Relaxed structures: Al0.5625Ga0.4375As0.625Sb0.375/AlAs on AlAs0.8125Sb0.1875(001)

Each layer is strained to the substrate's lattice, and an alloy is one quasirandom cell.

Bulk Al0.5625Ga0.4375As0.625Sb0.375, strained in its (001) plane (9 Al, 10 As, 7 Ga and 6 Sb atoms), relaxed in r2SCAN+rVV10:
32
Lattice="8.1445 0 0 0 8.1445 0 0 0 11.8275" pbc="T T T"
Al 3.967 4.189 0.7
Al 3.97 8.03 0.706
Al 0.125 0 0.839
Ga 0.106 4.069 0.814
As 2.08 4.109 2.271
Sb 6.08 4.113 2.251
As 2.09 8.111 2.291
Sb 6.078 8.108 2.263
Ga 2.133 2.048 3.654
Al 5.979 2.044 3.811
Al 2.048 6.103 3.755
Al 6.117 6.105 3.928
Sb 0.031 2.036 5.226
As 4.021 2.035 5.239
As 0.046 6.112 5.234
As 4.04 6.107 5.231
Ga 4.051 4.077 6.632
Al 4.053 8.136 6.635
Ga 0.016 4.171 6.724
Al 0.015 8.034 6.741
As 2.065 4.108 8.076
As 6.075 4.103 8.074
As 2.066 8.105 8.075
As 6.074 8.113 8.075
Ga 2.041 2.038 9.392
Ga 6.106 2.039 9.446
Ga 2.125 6.105 9.511
Al 5.995 6.107 9.536
Sb 0.037 2.033 11.026
Sb 4.04 2.038 11.024
Sb 0.024 6.108 11.04
As 4.039 6.11 11.021

A superlattice of the two layers (39 Al, 39 As, 9 Ga and 9 Sb atoms), relaxed in r2SCAN:
96
Lattice="8.1445 0 0 0 8.1445 0 0 0 34.4643" pbc="T T T"
Al 3.968 4.095 0.726
Al 3.97 8.125 0.737
Al 0.114 0.005 0.77
Ga 0.097 4.069 0.783
As 2.061 4.095 2.262
Sb 6.09 4.1 2.25
As 2.057 8.127 2.268
Sb 6.099 8.124 2.251
Ga 2.102 2.043 3.653
Al 2.043 6.108 3.723
Al 5.992 2.04 3.816
Al 6.114 6.111 3.901
Sb 0.025 2.034 5.244
As 4.013 2.033 5.218
As 0.044 6.114 5.213
As 4.036 6.111 5.203
Ga 4.047 4.08 6.611
Al 4.049 8.134 6.617
Ga 0.016 4.178 6.715
Al 0.013 8.025 6.735
As 2.065 4.111 8.064
As 6.071 4.106 8.059
As 2.067 8.102 8.064
As 6.069 8.109 8.061
Ga 2.041 2.037 9.381
Ga 6.102 2.04 9.43
Ga 2.12 6.104 9.503
Al 5.993 6.106 9.521
Sb 0.034 2.03 11.014
Sb 4.041 2.037 11.014
Sb 0.018 6.107 11.033
As 4.039 6.107 11.005
Al 3.973 4.192 12.514
Al 3.975 8.024 12.515
Ga 0.104 4.065 12.633
Al 0.124 -0.001 12.658
As 2.085 4.111 14.082
Sb 6.077 4.114 14.076
As 2.098 8.106 14.098
Sb 6.075 8.101 14.082
Ga 2.144 2.043 15.455
Al 5.965 2.037 15.625
Al 2.052 6.104 15.568
Al 6.118 6.106 15.758
Sb 0.037 2.037 17.003
As 4.014 2.038 17.069
As 0.06 6.108 17.059
As 4.034 6.105 17.063
Al 4.045 4.079 18.468
Al 0.033 4.157 18.536
Al 0.033 8.059 18.534
Al 4.045 8.136 18.464
As 2.057 4.087 19.925
As 6.095 4.085 19.866
As 2.058 8.129 19.923
As 6.094 8.131 19.863
Al 2.04 2.036 21.292
Al 6.111 2.036 21.257
Al 2.059 6.109 21.323
Al 6.09 6.109 21.283
As 4.083 2.036 22.672
As 8.139 2.036 22.668
As 4.084 6.109 22.71
As 8.138 6.109 22.673
Al 4.078 0.008 24.081
Al 8.143 0.001 24.068
Al 4.078 4.065 24.08
Al 8.143 4.072 24.067
As 2.036 0.003 25.466
As 6.113 0.003 25.466
As 2.036 4.07 25.466
As 6.113 4.07 25.466
Al 2.037 2.037 26.865
Al 6.111 2.037 26.856
Al 2.038 6.109 26.862
Al 6.111 6.109 26.853
As 8.138 2.037 28.249
As 4.081 2.037 28.253
As 4.082 6.11 28.252
As 8.139 6.109 28.251
Al 4.086 0.001 29.649
Al 8.134 0.004 29.641
Al 4.087 4.074 29.647
Al 8.134 4.07 29.642
As 2.032 0.005 31.009
As 2.035 4.07 31.006
As 6.115 0.004 31.066
As 6.114 4.071 31.065
Al 2.037 2.04 32.396
Al 2.024 6.108 32.381
Al 6.112 2.039 32.475
Al 6.12 6.109 32.463
As 0.043 2.038 33.833
As 4.035 2.036 33.827
As 0.043 6.109 33.834
As 4.03 6.112 33.786
